Relaxed structures from a DFT study of these cases:
- (cyclopentadienyl)trimethoxohafnium adsorbed on a full inhibitor layer of butanethiol (bound by BuSH → C4H9* + S* + ½ H2; 2.7 per nm²) on bare W(110)
- the reaction HfCp(OMe)3 → C8H13HfO3* + H* (by C-H scission; HfCp(OMe)3 = (cyclopentadienyl)trimethoxohafnium) at a full inhibitor layer of butanethiol (bound by BuSH → C4H9* + S* + ½ H2; 2.7 per nm²) on bare W(110)
- the reaction HfCp(OMe)3 → Hf(C5H5)(OMe)2* + OMe* (HfCp(OMe)3 = (cyclopentadienyl)trimethoxohafnium) at a full inhibitor layer of butanethiol (bound by BuSH → C4H9* + S* + ½ H2; 2.7 per nm²) on bare W(110)
- the reaction [S]* + HfCp(OMe)3 → OMe* + [S]Hf(C5H5)(OMe)2 (HfCp(OMe)3 = (cyclopentadienyl)trimethoxohafnium) at a full inhibitor layer of butanethiol (bound by BuSH → C4H9* + S* + ½ H2; 2.7 per nm²) on bare W(110)
- (cyclopentadienyl)trimethoxohafnium adsorbed on a full inhibitor layer of butanethiol (bound by BuSH → C4H9* + S* + ½ H2; 2.7 per nm²), less one molecule per cell, on bare W(110)
- the reaction HfCp(OMe)3 → C8H13HfO3* + H* (by C-H scission; HfCp(OMe)3 = (cyclopentadienyl)trimethoxohafnium) at a full inhibitor layer of butanethiol (bound by BuSH → C4H9* + S* + ½ H2; 2.7 per nm²), less one molecule per cell, on bare W(110)

They can include metastable forms and reference structures, such as a clean host or a free molecule. Learned potentials proposed many of the starting structures, and made any amorphous part.

A slab (C24H50HfO3S4W84), relaxed in r2SCAN+rVV10 with the first 42 atoms held:
166
Lattice="12.9382 0 0 -5.9863 11.47 0 0 0 30" pbc="T T F"
W 3.862 0.273 6
W 11.586 0.819 6
W 6.373 1.365 6
W 1.159 1.912 6
W 8.883 2.458 6
W 3.669 3.004 6
W -1.545 3.55 6
W 6.179 4.096 6
W 0.965 4.643 6
W 8.69 5.189 6
W 3.476 5.735 6
W -1.738 6.281 6
W 5.986 6.827 6
W 0.772 7.374 6
W 8.497 7.92 6
W 3.283 8.466 6
W -1.931 9.012 6
W 5.793 9.558 6
W 0.579 10.104 6
W -4.635 10.651 6
W 3.09 11.197 6
W 0 0 8.235
W 7.724 0.546 8.235
W 2.51 1.092 8.235
W 10.235 1.639 8.235
W 5.021 2.185 8.235
W -0.193 2.731 8.235
W 7.531 3.277 8.235
W 2.317 3.823 8.235
W 10.042 4.37 8.235
W 4.828 4.916 8.235
W -0.386 5.462 8.235
W 7.338 6.008 8.235
W 2.124 6.554 8.235
W -3.09 7.101 8.235
W 4.635 7.647 8.235
W -0.579 8.193 8.235
W 7.145 8.739 8.235
W 1.931 9.285 8.235
W -3.283 9.832 8.235
W 4.441 10.378 8.235
W -0.772 10.924 8.235
W -1.538 3.538 10.411
W 0.577 10.113 10.445
W 3.871 0.265 10.47
W 11.589 0.818 10.474
W 6.368 1.363 10.465
W 1.162 1.905 10.477
W 8.882 2.451 10.476
W 3.669 2.984 10.493
W 6.185 4.108 10.49
W 0.977 4.635 10.461
W 8.702 5.197 10.464
W 3.472 5.751 10.496
W -1.742 6.284 10.491
W 5.968 6.835 10.465
W 0.77 7.369 10.482
W 8.485 7.919 10.481
W 3.27 8.471 10.464
W -1.942 9.004 10.49
W 5.784 9.558 10.479
W -4.628 10.659 10.497
W 3.092 11.202 10.474
W 7.785 0.513 12.644
W -0.202 2.742 12.619
W 7.546 3.239 12.628
W 10.051 4.319 12.593
W 4.774 4.872 12.643
W -0.431 5.447 12.634
W 7.143 8.746 12.634
W 1.92 9.243 12.609
W 4.461 10.409 12.646
W -0.772 10.926 12.621
W 2.583 1.085 12.691
W 10.27 1.629 12.695
W 5.082 2.202 12.72
W 2.339 3.865 12.653
W 7.327 6.061 12.695
W 2.093 6.557 12.708
W -3.117 7.101 12.714
W 4.628 7.7 12.735
W -0.587 8.264 12.652
W -3.335 9.793 12.741
W -5.946 11.447 12.682
C 9.45 0.382 14.394
C 4.384 0.9 14.401
S 1.38 2.434 14.404
S 8.517 4.69 14.382
S 5.633 6.223 14.432
S -1.387 6.818 14.411
C 2.728 7.913 14.425
C -5.035 9.934 14.423
H 10.525 2.358 14.543
H 8.349 0.238 14.644
H 5.522 2.83 14.607
H 1.603 5.951 14.55
H 2.279 8.933 14.642
H 3.319 0.74 14.693
H -2.771 9.878 14.682
H -5.638 10.85 14.713
H -1.108 11.393 14.695
H 3.754 8.032 14.834
H 7.263 9.09 14.792
H 3.922 10.888 14.753
C 9.976 1.563 15.191
C 4.94 2.04 15.234
C 1.956 6.861 15.199
C -3.762 9.938 15.27
H 0.993 7.28 15.502
H 9.134 2.155 15.561
H 4.115 2.628 15.648
H 6.746 1.07 15.831
H -3.735 7.853 15.789
H -3.674 10.908 15.77
H 11.804 0.696 15.879
H 3.544 5.67 16.028
H 5.538 9.673 16.045
H 1.002 9.92 16.129
H -0.978 3.191 16.202
C 10.969 1.269 16.298
C 5.928 1.618 16.311
C -3.66 8.817 16.299
H 1.379 4.426 16.384
C 2.644 6.185 16.376
H -1.497 8.881 16.42
H 6.982 3.506 16.454
C 11.477 2.551 16.945
H 10.47 0.63 17.036
H 5.422 0.905 16.973
H 5.373 7.188 17.009
H -4.519 8.893 16.972
C 5.813 9.369 17.046
C 6.468 2.796 17.107
C 1.706 5.209 17.073
H 2.961 6.97 17.072
C -2.362 8.912 17.088
C 1.363 9.741 17.152
O 2.77 9.686 17.171
H 10.653 3.117 17.386
H 0.813 5.72 17.444
H 0.926 8.798 17.506
H 5.658 3.333 17.609
C 5.698 8.056 17.563
H -0.732 2.346 17.732
H -2.318 9.846 17.658
H -2.266 8.084 17.792
H 0.983 10.55 17.788
H 7.174 2.464 17.871
H 2.196 4.724 17.92
H 6.474 11.269 18.012
C 6.29 10.208 18.082
Hf 3.971 9.463 18.708
C 6.103 8.086 18.919
C 6.468 9.412 19.24
H 9.7 1.667 19.527
H 6.112 7.243 19.595
O 3.076 8.117 19.744
O 3.731 11.091 19.709
H 3.651 6.154 20.011
H 1.904 6.454 19.986
H 11.225 0.973 20.109
C 10.132 0.876 20.15
H 6.798 9.767 20.206
C 2.867 6.86 20.31
H 9.812 1.041 21.184
H 2.861 6.929 21.403

A slab (C24H50HfO3S4W84), relaxed in r2SCAN+rVV10 with the first 42 atoms held:
166
Lattice="12.9382 0 0 -5.9863 11.47 0 0 0 30" pbc="T T F"
W 3.862 0.273 6
W 11.586 0.819 6
W 6.373 1.365 6
W 1.159 1.912 6
W 8.883 2.458 6
W 3.669 3.004 6
W -1.545 3.55 6
W 6.179 4.096 6
W 0.965 4.643 6
W 8.69 5.189 6
W 3.476 5.735 6
W -1.738 6.281 6
W 5.986 6.827 6
W 0.772 7.374 6
W 8.497 7.92 6
W 3.283 8.466 6
W -1.931 9.012 6
W 5.793 9.558 6
W 0.579 10.104 6
W -4.635 10.651 6
W 3.09 11.197 6
W 0 0 8.235
W 7.724 0.546 8.235
W 2.51 1.092 8.235
W 10.235 1.639 8.235
W 5.021 2.185 8.235
W -0.193 2.731 8.235
W 7.531 3.277 8.235
W 2.317 3.823 8.235
W 10.042 4.37 8.235
W 4.828 4.916 8.235
W -0.386 5.462 8.235
W 7.338 6.008 8.235
W 2.124 6.554 8.235
W -3.09 7.101 8.235
W 4.635 7.647 8.235
W -0.579 8.193 8.235
W 7.145 8.739 8.235
W 1.931 9.285 8.235
W -3.283 9.832 8.235
W 4.441 10.378 8.235
W -0.772 10.924 8.235
W -1.537 3.537 10.411
W 0.576 10.113 10.446
W 3.87 0.265 10.471
W 11.589 0.819 10.474
W 6.367 1.363 10.466
W 1.162 1.905 10.478
W 8.882 2.451 10.476
W 3.669 2.984 10.494
W 6.185 4.108 10.49
W 0.977 4.635 10.461
W 8.703 5.196 10.462
W 3.472 5.751 10.495
W -1.742 6.284 10.49
W 5.968 6.835 10.464
W 0.77 7.37 10.481
W 8.484 7.919 10.481
W 3.269 8.472 10.463
W -1.942 9.005 10.491
W 5.784 9.558 10.479
W -4.629 10.659 10.496
W 3.091 11.202 10.473
W 7.784 0.514 12.645
W -0.199 2.739 12.62
W 7.546 3.239 12.628
W 10.052 4.32 12.592
W 4.776 4.874 12.644
W -0.428 5.446 12.633
W 7.14 8.746 12.636
W 1.918 9.244 12.61
W 4.459 10.409 12.645
W -0.773 10.927 12.622
W 2.58 1.086 12.693
W 10.271 1.63 12.694
W 5.081 2.202 12.721
W 2.341 3.868 12.652
W 7.329 6.057 12.692
W 2.093 6.557 12.709
W -3.116 7.102 12.714
W 4.624 7.701 12.731
W -0.586 8.263 12.652
W -3.335 9.791 12.739
W -5.949 11.444 12.681
C 9.449 0.383 14.392
C 4.383 0.898 14.4
S 1.384 2.443 14.408
S 8.513 4.686 14.382
S 5.638 6.233 14.428
S -1.387 6.813 14.411
C 2.727 7.914 14.426
C -5.034 9.936 14.423
H 10.528 2.356 14.549
H 8.347 0.24 14.643
H 5.517 2.832 14.608
H 1.609 5.949 14.55
H 2.274 8.933 14.643
H 3.317 0.739 14.692
H -2.769 9.879 14.678
H -5.634 10.854 14.713
H -1.11 11.392 14.696
H 3.753 8.035 14.834
H 7.263 9.095 14.795
H 3.919 10.887 14.751
C 9.977 1.56 15.193
C 4.938 2.039 15.235
C 1.958 6.859 15.199
C -3.76 9.939 15.266
H 0.994 7.275 15.504
H 9.135 2.152 15.565
H 4.112 2.624 15.649
H 6.75 1.078 15.829
H -3.73 7.854 15.787
H -3.671 10.909 15.766
H 11.804 0.688 15.876
H 3.547 5.665 16.021
H 5.529 9.657 16.046
H -0.979 3.18 16.227
H 1.032 9.929 16.151
C 10.967 1.257 16.3
C 5.928 1.618 16.311
C -3.654 8.819 16.296
H 1.373 4.435 16.392
C 2.652 6.184 16.374
H -1.49 8.885 16.408
H 6.967 3.514 16.464
H 10.466 0.611 17.029
H 5.426 0.9 16.968
C 11.474 2.531 16.961
H 5.405 7.172 17.021
H -4.51 8.894 16.973
C 5.824 9.358 17.043
C 6.458 2.797 17.113
C 1.714 5.213 17.079
H 2.976 6.969 17.066
C -2.352 8.916 17.08
C 1.378 9.744 17.177
O 2.785 9.69 17.216
H 10.649 3.092 17.408
H 0.83 5.731 17.462
H 0.937 8.799 17.519
H 5.644 3.324 17.617
C 5.732 8.045 17.566
H -2.308 9.849 17.649
H -0.736 2.317 17.747
H -2.253 8.088 17.783
H 0.991 10.55 17.812
H 7.167 2.467 17.874
H 2.21 4.723 17.919
H 6.481 11.267 17.994
C 6.309 10.204 18.069
Hf 4.008 9.438 18.728
C 6.16 8.083 18.915
C 6.515 9.414 19.226
H 6.189 7.243 19.593
H 9.709 1.625 19.741
O 3.144 8.062 19.753
O 3.786 11.043 19.77
H 3.752 6.097 19.908
H 11.296 0.924 20.105
H 2.008 6.384 20.055
H 6.857 9.775 20.185
C 10.216 0.802 20.256
C 2.995 6.788 20.3
H 10.007 0.887 21.327
H 3.092 6.825 21.39

A slab (C24H50HfO3S4W84), relaxed in r2SCAN+rVV10 with the first 42 atoms held:
166
Lattice="12.9382 0 0 -5.9863 11.47 0 0 0 30" pbc="T T F"
W 3.862 0.273 6
W 11.586 0.819 6
W 6.373 1.365 6
W 1.159 1.912 6
W 8.883 2.458 6
W 3.669 3.004 6
W -1.545 3.55 6
W 6.179 4.096 6
W 0.965 4.643 6
W 8.69 5.189 6
W 3.476 5.735 6
W -1.738 6.281 6
W 5.986 6.827 6
W 0.772 7.374 6
W 8.497 7.92 6
W 3.283 8.466 6
W -1.931 9.012 6
W 5.793 9.558 6
W 0.579 10.104 6
W -4.635 10.651 6
W 3.09 11.197 6
W 0 0 8.235
W 7.724 0.546 8.235
W 2.51 1.092 8.235
W 10.235 1.639 8.235
W 5.021 2.185 8.235
W -0.193 2.731 8.235
W 7.531 3.277 8.235
W 2.317 3.823 8.235
W 10.042 4.37 8.235
W 4.828 4.916 8.235
W -0.386 5.462 8.235
W 7.338 6.008 8.235
W 2.124 6.554 8.235
W -3.09 7.101 8.235
W 4.635 7.647 8.235
W -0.579 8.193 8.235
W 7.145 8.739 8.235
W 1.931 9.285 8.235
W -3.283 9.832 8.235
W 4.441 10.378 8.235
W -0.772 10.924 8.235
W -1.527 3.536 10.417
W 3.258 8.471 10.444
W 0.573 10.112 10.439
W 3.875 0.263 10.462
W 11.593 0.819 10.466
W 6.37 1.369 10.468
W 1.177 1.905 10.479
W 8.888 2.453 10.468
W 3.691 3.027 10.5
W 6.179 4.114 10.5
W 0.975 4.637 10.464
W 8.701 5.181 10.452
W 3.468 5.761 10.497
W -1.744 6.28 10.482
W 5.958 6.823 10.479
W 0.766 7.37 10.482
W 8.472 7.919 10.492
W -1.95 9.007 10.487
W 5.788 9.55 10.479
W -4.635 10.648 10.486
W 3.09 11.2 10.463
W 7.807 0.512 12.62
W 2.546 1.097 12.61
W -0.219 2.757 12.632
W 7.537 3.223 12.636
W 2.338 3.859 12.631
W 10.055 4.315 12.608
W -0.433 5.44 12.634
W -0.587 8.263 12.641
W 1.915 9.243 12.608
W 4.445 10.419 12.624
W -0.775 10.926 12.626
W 10.278 1.629 12.696
W 5.093 2.141 12.71
W 7.369 5.985 12.672
W 2.088 6.584 12.731
W -3.104 7.108 12.682
W 4.576 7.715 12.685
W 7.121 8.715 12.677
W -5.962 11.44 12.664
W -3.345 9.822 12.76
W 4.853 4.808 12.878
H 3.127 5.177 13.738
C 9.48 0.366 14.401
S 1.435 2.349 14.373
S 8.487 4.613 14.397
S -1.419 6.832 14.395
S 6.158 7.135 14.391
C -5.022 10.081 14.43
C 2.732 7.918 14.458
C 4.97 0.838 14.625
H 10.604 2.314 14.558
H 2.271 8.951 14.627
H -1 11.158 14.591
H 8.392 0.23 14.664
H -2.773 9.85 14.713
H 3.969 10.863 14.718
H -5.566 11.039 14.688
H 1.284 6.273 14.785
H 3.758 8.059 14.842
H 7.238 9.305 14.837
H 3.96 0.968 15.042
C 4.942 4.134 15.034
C 10.055 1.519 15.207
H 6.894 1.615 15.323
H 4.282 3.288 15.258
H 5.972 3.838 15.259
C -3.756 10.025 15.285
C 2.011 6.918 15.361
H 9.238 2.122 15.614
C 5.988 1.157 15.742
H -3.578 10.999 15.75
H 11.907 0.632 15.812
H 2.743 6.216 15.759
H -3.954 7.955 15.81
O 4.588 5.199 15.899
H 0.81 10.643 15.898
H 0.481 8.264 16.05
H -0.88 3.121 16.208
H 5.308 9.487 16.159
C 11.085 1.188 16.275
C -3.811 8.91 16.328
H 5.555 1.911 16.405
C 1.207 7.567 16.482
H -1.671 8.738 16.599
C 0.386 11.402 16.568
H -0.24 5.98 16.779
C 11.61 2.45 16.946
H -4.706 9.064 16.943
H 10.625 0.523 17.014
H 9.223 5.802 17.022
H -0.522 10.954 16.987
H 1.906 8.161 17.084
C 4.806 9.262 17.112
H 3.801 9.704 17.073
C -2.572 8.864 17.204
H 8.274 0.69 17.285
O 4.733 7.893 17.322
H 10.801 2.992 17.442
O 7.207 5.973 17.359
C 0.503 6.537 17.354
Hf 5.291 6.048 17.502
C 7.355 0.253 17.685
H -0.567 2.217 17.693
C 8.468 5.542 17.772
H 1.216 5.815 17.758
H -2.466 9.784 17.785
H 8.488 4.453 17.902
H -2.618 8.028 17.905
H 5.364 9.763 17.913
H 2.972 4.003 18.118
H -0.011 7.012 18.193
H 1.643 10.829 18.25
H 6.931 0.973 18.39
H 5.433 3.038 18.562
C 3.737 4.475 18.718
H 8.748 6.01 18.724
C 5.038 3.968 18.946
C 3.639 5.731 19.358
H 2.78 6.386 19.352
C 5.738 4.905 19.742
C 4.88 5.998 19.993
H 6.763 4.816 20.07
H 5.124 6.886 20.557

A slab (C24H50HfO3S4W84), relaxed in r2SCAN+rVV10 with the first 42 atoms held:
166
Lattice="12.9382 0 0 -5.9863 11.47 0 0 0 30" pbc="T T F"
W 3.862 0.273 6
W 11.586 0.819 6
W 6.373 1.365 6
W 1.159 1.912 6
W 8.883 2.458 6
W 3.669 3.004 6
W -1.545 3.55 6
W 6.179 4.096 6
W 0.965 4.643 6
W 8.69 5.189 6
W 3.476 5.735 6
W -1.738 6.281 6
W 5.986 6.827 6
W 0.772 7.374 6
W 8.497 7.92 6
W 3.283 8.466 6
W -1.931 9.012 6
W 5.793 9.558 6
W 0.579 10.104 6
W -4.635 10.651 6
W 3.09 11.197 6
W 0 0 8.235
W 7.724 0.546 8.235
W 2.51 1.092 8.235
W 10.235 1.639 8.235
W 5.021 2.185 8.235
W -0.193 2.731 8.235
W 7.531 3.277 8.235
W 2.317 3.823 8.235
W 10.042 4.37 8.235
W 4.828 4.916 8.235
W -0.386 5.462 8.235
W 7.338 6.008 8.235
W 2.124 6.554 8.235
W -3.09 7.101 8.235
W 4.635 7.647 8.235
W -0.579 8.193 8.235
W 7.145 8.739 8.235
W 1.931 9.285 8.235
W -3.283 9.832 8.235
W 4.441 10.378 8.235
W -0.772 10.924 8.235
W 3.88 0.255 10.446
W -1.534 3.546 10.412
W 3.266 8.468 10.439
W 0.575 10.11 10.437
W 11.597 0.819 10.472
W 6.378 1.37 10.461
W 1.175 1.916 10.474
W 8.887 2.454 10.466
W 3.68 3.022 10.492
W 6.175 4.11 10.502
W 0.966 4.634 10.455
W 8.695 5.181 10.46
W 3.47 5.723 10.524
W -1.751 6.283 10.482
W 5.958 6.819 10.497
W 0.762 7.365 10.473
W 8.471 7.92 10.501
W -1.95 9.008 10.484
W 5.795 9.551 10.492
W -4.636 10.652 10.495
W 3.096 11.198 10.465
W 7.806 0.509 12.619
W 2.572 1.091 12.571
W -0.247 2.769 12.591
W 10.056 4.315 12.6
W -0.587 8.27 12.633
W 1.919 9.242 12.597
W 4.466 10.421 12.629
W -0.768 10.935 12.625
W 0.051 0.013 12.715
W 10.257 1.627 12.69
W 5.098 2.152 12.673
W 7.521 3.232 12.654
W -0.423 5.437 12.671
W 7.359 5.994 12.68
W 2.11 6.598 12.652
W -3.075 7.096 12.697
W 4.569 7.689 12.708
W 7.147 8.744 12.689
W 2.393 3.819 12.803
W -3.328 9.817 12.763
W 4.78 4.821 12.852
H 1.224 5.244 13.711
C 9.477 0.344 14.392
S 1.229 2.042 14.351
S 8.492 4.617 14.394
S -1.378 6.874 14.432
S 6.221 7.232 14.404
C 2.634 7.891 14.462
H 2.283 8.998 14.514
C -4.97 10.065 14.454
C 4.966 0.94 14.607
H 10.569 2.293 14.601
H -0.902 11.267 14.626
H 8.399 0.157 14.66
H -2.7 9.925 14.679
H 3.99 10.843 14.696
H -5.545 11 14.718
C 3.429 4.169 14.844
H 3.696 8.054 14.77
H 7.328 9.279 14.887
H 3.961 1.026 15.049
O 4.663 4.913 14.997
H 6.993 1.366 15.189
C 10.027 1.489 15.228
H 3.581 3.168 15.243
C -3.679 10.073 15.27
H 2.642 4.677 15.405
H 1.048 6.71 15.411
C 5.999 1.406 15.645
H 9.195 2.068 15.639
C 1.933 7.281 15.696
H -3.526 11.065 15.706
H 11.863 0.578 15.847
H 5.849 2.47 15.864
H -3.798 8.016 15.868
H 5.15 9.415 16.056
H 2.625 6.588 16.179
H 0.807 9.021 16.191
C 11.036 1.131 16.307
H -0.916 3.058 16.299
C -3.657 8.991 16.346
H -1.506 8.873 16.517
C 1.51 8.348 16.699
H -0.179 11.005 16.689
Hf 5.359 5.823 16.786
C 6.005 0.583 16.938
H 10.557 0.453 17.022
C 11.558 2.374 17.014
H 9.277 5.586 16.968
O 7.257 5.902 16.986
O 4.765 7.652 17.047
H 2.381 8.95 16.979
H -4.523 9.15 16.999
H 8.121 0.165 17.095
C 5.168 8.985 17.068
H 4.081 2.886 17.197
C -2.376 9.013 17.162
H 10.742 2.91 17.507
H 6.187 9.093 17.459
H 5.186 0.896 17.595
C 7.338 0.662 17.676
C 8.445 5.666 17.676
H 0.023 7.106 17.66
H 4.494 9.577 17.701
H -2.26 9.963 17.69
H 7.661 1.696 17.825
H -0.635 2.12 17.77
C 4.324 3.724 17.828
H 2.442 4.92 17.793
C 0.86 7.752 17.938
H -2.366 8.212 17.903
C 3.46 4.806 18.134
H 8.392 4.733 18.253
H 6.421 3.307 18.424
H 8.654 6.49 18.368
C 5.549 3.94 18.485
H 1.574 7.15 18.504
H 0.474 8.528 18.603
H 7.293 0.179 18.654
C 4.152 5.674 19.008
C 5.448 5.156 19.209
H 3.782 6.611 19.394
H 6.232 5.612 19.795

A slab (C16H36S4W84), relaxed in r2SCAN+rVV10 with the first 42 atoms held:
140
Lattice="12.9382 0 0 -5.9863 11.47 0 0 0 25" pbc="T T F"
W 3.862 0.273 6
W 11.586 0.819 6
W 6.373 1.365 6
W 1.159 1.912 6
W 8.883 2.458 6
W 3.669 3.004 6
W -1.545 3.55 6
W 6.179 4.096 6
W 0.965 4.643 6
W 8.69 5.189 6
W 3.476 5.735 6
W -1.738 6.281 6
W 5.986 6.827 6
W 0.772 7.374 6
W 8.497 7.92 6
W 3.283 8.466 6
W -1.931 9.012 6
W 5.793 9.558 6
W 0.579 10.104 6
W -4.635 10.651 6
W 3.09 11.197 6
W 0 0 8.235
W 7.724 0.546 8.235
W 2.51 1.092 8.235
W 10.235 1.639 8.235
W 5.021 2.185 8.235
W -0.193 2.731 8.235
W 7.531 3.277 8.235
W 2.317 3.823 8.235
W 10.042 4.37 8.235
W 4.828 4.916 8.235
W -0.386 5.462 8.235
W 7.338 6.008 8.235
W 2.124 6.554 8.235
W -3.09 7.101 8.235
W 4.635 7.647 8.235
W -0.579 8.193 8.235
W 7.145 8.739 8.235
W 1.931 9.285 8.235
W -3.283 9.832 8.235
W 4.441 10.378 8.235
W -0.772 10.924 8.235
W -1.537 3.54 10.419
W 0.573 10.111 10.448
W 3.864 0.258 10.47
W 11.587 0.823 10.473
W 6.37 1.366 10.461
W 1.164 1.906 10.483
W 8.884 2.454 10.478
W 3.673 2.99 10.486
W 6.189 4.114 10.486
W 0.977 4.636 10.46
W 8.704 5.194 10.473
W 3.477 5.754 10.496
W -1.74 6.281 10.491
W 5.973 6.833 10.464
W 0.771 7.369 10.484
W 8.484 7.917 10.479
W 3.269 8.473 10.461
W -1.944 9.004 10.493
W 5.784 9.557 10.472
W -4.629 10.66 10.497
W 3.089 11.203 10.471
W 7.784 0.523 12.643
W -0.196 2.74 12.629
W 7.525 3.229 12.647
W 2.35 3.871 12.644
W 10.047 4.318 12.61
W -0.42 5.454 12.638
W 7.14 8.754 12.634
W 1.91 9.24 12.608
W 4.455 10.416 12.628
W -0.78 10.927 12.626
W 2.581 1.09 12.709
W 10.276 1.631 12.699
W 5.074 2.191 12.653
W 4.789 4.849 12.657
W 7.33 6.06 12.706
W 2.103 6.554 12.707
W -3.123 7.111 12.704
W 4.631 7.7 12.727
W -0.592 8.261 12.66
W -3.337 9.797 12.742
W -5.949 11.448 12.67
C 9.461 0.356 14.391
C 4.438 0.947 14.415
S 1.404 2.484 14.414
S 8.491 4.649 14.394
S 5.624 6.233 14.439
S -1.418 6.81 14.407
C 2.815 7.917 14.393
C -5.084 9.962 14.424
H 10.598 2.285 14.602
H 1.647 6.013 14.642
H -1.097 11.386 14.629
H 8.363 0.231 14.66
H 3.359 0.746 14.664
H 3.859 8.149 14.725
H 2.266 8.878 14.655
H -2.823 9.836 14.716
H 3.935 10.842 14.705
H -5.661 10.897 14.7
H 7.181 9.146 14.798
C 10.042 1.486 15.228
C 2.275 6.777 15.241
C -3.818 9.939 15.283
H 5.984 2.122 15.394
H 4.364 2.785 15.545
C 4.935 1.85 15.563
H 9.227 2.082 15.65
H 3.11 6.172 15.603
H 11.871 0.544 15.807
H -3.894 7.854 15.788
H -3.702 10.906 15.78
H 0.567 7.834 15.991
C 11.053 1.088 16.291
H -0.873 2.997 16.333
C -3.797 8.811 16.31
C 1.368 7.205 16.388
H 0.198 5.387 16.46
H -1.644 8.778 16.532
H 5.343 0.243 16.938
C 4.8 1.196 16.938
H 8.254 8.918 16.945
H 10.572 0.389 16.986
C 11.594 2.302 17.032
H 3.745 0.954 17.117
C 0.79 6.011 17.133
H 1.963 7.83 17.065
C -2.536 8.838 17.16
H 10.791 2.837 17.546
H 1.584 5.389 17.555
H -2.476 9.759 17.746
H -0.597 2.017 17.774
H 6.379 2.333 17.889
H 0.14 6.331 17.949
H -2.512 7.995 17.852
C 5.324 2.098 18.046
H 4.778 3.044 18.068
H 5.226 1.629 19.027

A slab (C16H36S4W84), relaxed in r2SCAN+rVV10 with the first 42 atoms held:
140
Lattice="12.9382 0 0 -5.9863 11.47 0 0 0 25" pbc="T T F"
W 3.862 0.273 6
W 11.586 0.819 6
W 6.373 1.365 6
W 1.159 1.912 6
W 8.883 2.458 6
W 3.669 3.004 6
W -1.545 3.55 6
W 6.179 4.096 6
W 0.965 4.643 6
W 8.69 5.189 6
W 3.476 5.735 6
W -1.738 6.281 6
W 5.986 6.827 6
W 0.772 7.374 6
W 8.497 7.92 6
W 3.283 8.466 6
W -1.931 9.012 6
W 5.793 9.558 6
W 0.579 10.104 6
W -4.635 10.651 6
W 3.09 11.197 6
W 0 0 8.235
W 7.724 0.546 8.235
W 2.51 1.092 8.235
W 10.235 1.639 8.235
W 5.021 2.185 8.235
W -0.193 2.731 8.235
W 7.531 3.277 8.235
W 2.317 3.823 8.235
W 10.042 4.37 8.235
W 4.828 4.916 8.235
W -0.386 5.462 8.235
W 7.338 6.008 8.235
W 2.124 6.554 8.235
W -3.09 7.101 8.235
W 4.635 7.647 8.235
W -0.579 8.193 8.235
W 7.145 8.739 8.235
W 1.931 9.285 8.235
W -3.283 9.832 8.235
W 4.441 10.378 8.235
W -0.772 10.924 8.235
W 6.154 4.084 10.443
W 8.494 7.936 10.422
W 3.872 0.26 10.476
W 11.582 0.807 10.494
W 6.376 1.364 10.487
W 1.157 1.908 10.476
W 8.893 2.468 10.509
W 3.662 2.967 10.49
W -1.572 3.532 10.468
W 0.987 4.63 10.455
W 8.676 5.191 10.473
W 3.472 5.729 10.457
W -1.727 6.286 10.467
W 5.995 6.85 10.479
W 0.77 7.366 10.486
W 3.283 8.467 10.485
W -1.926 9.006 10.466
W 5.786 9.547 10.483
W 0.57 10.084 10.47
W -4.638 10.644 10.497
W 3.091 11.22 10.473
W 0.004 0.019 12.604
W 7.702 0.476 12.61
W 2.351 3.879 12.63
W 4.836 4.918 12.583
W -0.372 5.397 12.583
W 7.323 6.008 12.581
W -3.167 7.101 12.579
W 1.915 9.277 12.596
W -0.813 10.898 12.649
W 2.549 1.052 12.733
W 5.054 2.185 12.721
W -0.203 2.71 12.662
W 7.523 3.298 12.663
W 10.083 4.427 12.695
W 4.613 7.58 12.653
W -3.306 9.819 12.663
W 4.409 10.379 12.722
W 10.255 1.601 12.814
W 2.1 6.573 12.754
W -0.618 8.168 12.752
W 7.243 8.726 12.806
S -1.766 6.284 14.345
C 4.346 0.884 14.418
S 1.43 2.532 14.418
S 9.111 3.143 14.442
C 1.197 8.057 14.405
S 5.442 8.913 14.424
C 9.659 0.287 14.572
H 5.425 2.857 14.57
H 1.988 5.906 14.594
H -3.314 9.474 14.64
H 3.643 10.622 14.569
H 3.283 0.708 14.732
H 0.111 8.28 14.687
C -4.45 9.294 14.694
H -1.136 11.38 14.705
H 8.561 0.458 14.759
H 1.711 8.974 14.797
C 4.929 2.03 15.226
C 1.635 6.839 15.21
H 8.509 8.307 15.173
H -5.202 11.279 15.2
H 6.747 1.019 15.696
H 4.118 2.589 15.702
H 0.757 6.383 15.68
C -4.957 10.328 15.701
H 11.372 0.093 15.839
H 3.516 7.699 15.78
C 10.387 0.567 15.898
H 3.823 5.251 15.924
H 10.567 1.636 16.032
H 7.051 9.967 16.148
C 6.016 1.642 16.22
C 2.735 7.086 16.236
H -2.992 10.886 16.372
H 6.55 2.544 16.534
C 3.338 5.786 16.747
C -3.955 10.615 16.817
H 3.361 10.445 16.904
C 9.62 0.021 17.099
H 2.303 7.664 17.061
H -0.995 11.432 17.145
H 8.678 0.573 17.195
H 1.425 1.186 17.209
H 2.574 5.128 17.171
C 5.462 0.905 17.431
H -3.775 9.689 17.375
H 4.09 5.976 17.514
C 1.574 0.251 17.757
H 4.712 1.508 17.95
H 6.258 0.674 18.142
H -5.361 11.465 18.234
H 5.318 10.951 18.342
C 10.414 0.112 18.393
H 2.305 0.434 18.546
H 10.745 1.136 18.58
H 3.839 11.257 19.253
